Relaxed crystal structures

K3WOHS4 (Pmn21), relaxed in r2SCAN+rVV10:
{"group": "Pmn2_1", "cell": {"a": 9.514, "b": 6.34, "c": 8.035}, "sites": [["K", "2a", 0, -0.0002, 0], ["K", "4b", 0.2287, 0.6078, 0.255], ["W", "2a", 0, 0.9964, 0.5096], ["O", "2a", 0, 0.8673, 0.3174], ["H", "2a", 0, 0.5912, 0.8235], ["S", "2a", 0, 0.3418, 0.4755], ["S", "2a", 0, 0.4968, 0.9738], ["S", "4b", 0.1888, 0.9, 0.6506]]}

KHSO4 (P21), relaxed in r2SCAN+rVV10:
{"group": "P2_1", "cell": {"a": 6.611, "b": 5.476, "c": 5.107, "beta": 103.23}, "sites": [["K", "2a", 0.2799, 0.25, 0.9804], ["S", "2a", 0.2634, 0.7803, 0.4493], ["O", "2a", 0.438, 0.7848, 0.3249], ["O", "2a", 0.3121, 0.7735, 0.7418], ["O", "2a", 0.1449, 0.5343, 0.3485], ["O", "2a", 0.1104, 0.9759, 0.3458], ["H", "2a", 0.0424, 0.5025, 0.4653]]}

K2S2O7 (C2), relaxed in r2SCAN+rVV10:
{"group": "C2", "cell": {"a": 7.325, "b": 7.229, "c": 6.945, "beta": 108.21}, "sites": [["K", "4c", 0.6964, 0.98, 0.2604], ["S", "4c", 0.1444, -0.0282, 0.1971], ["O", "2a", 0, 0.0837, 0], ["O", "4c", 0.3084, 0.9164, 0.1362], ["O", "4c", 0.183, 0.1157, 0.3498], ["O", "4c", 0.0325, 0.8189, 0.2353]]}

K2H2S3O11 (C2), relaxed in r2SCAN+rVV10:
{"group": "C2", "cell": {"a": 8.241, "b": 6.944, "c": 9.456, "beta": 106.63}, "sites": [["K", "4c", 0.7358, 0.98, 0.2063], ["S", "4c", 0.1346, 0.9411, 0.1348], ["S", "2b", 0, 0.3351, 0.5], ["O", "2a", 0, 0.0615, 0], ["O", "4c", 0.2584, 0.853, 0.0732], ["O", "4c", 0.2032, 0.0987, 0.2362], ["O", "4c", 1.0313, 0.8059, 0.1869], ["O", "4c", 0.5154, -0.0249, 0.3753], ["O", "4c", 0.6566, 0.7326, 0.5468], ["H", "4c", 0.4027, 0.0351, 0.3258]]}

KHSO4 (P21), relaxed in r2SCAN+rVV10:
{"group": "P2_1", "cell": {"a": 6.894, "b": 6.108, "c": 4.439, "beta": 91.74}, "sites": [["K", "2a", 0.214, 0.5, 0.7602], ["S", "2a", 0.2753, -0.0098, 0.2396], ["O", "2a", 0.4163, 0.0864, 0.4933], ["O", "2a", 0.405, 0.9032, 0.0092], ["O", "2a", 0.1605, 0.1745, 0.1305], ["O", "2a", 0.1603, 0.8185, 0.3729], ["H", "2a", 0.4046, 0.0082, 0.6943]]}

K2S3O10 (C2), relaxed in r2SCAN+rVV10:
{"group": "C2", "cell": {"a": 12.747, "b": 6.937, "c": 5.445, "beta": 98.35}, "sites": [["K", "4c", 0.8423, 0.273, 0.431], ["S", "2a", 0, 0.0126, 0], ["S", "4c", 0.8507, 0.7442, 0.1838], ["O", "4c", 0.0036, 0.1175, 0.2266], ["O", "4c", 0.9019, 0.8759, 0.957], ["O", "4c", 0.8393, 0.881, 0.3782], ["O", "4c", 0.9274, 0.594, 0.2467], ["O", "4c", 0.7521, 0.6868, 0.0377]]}
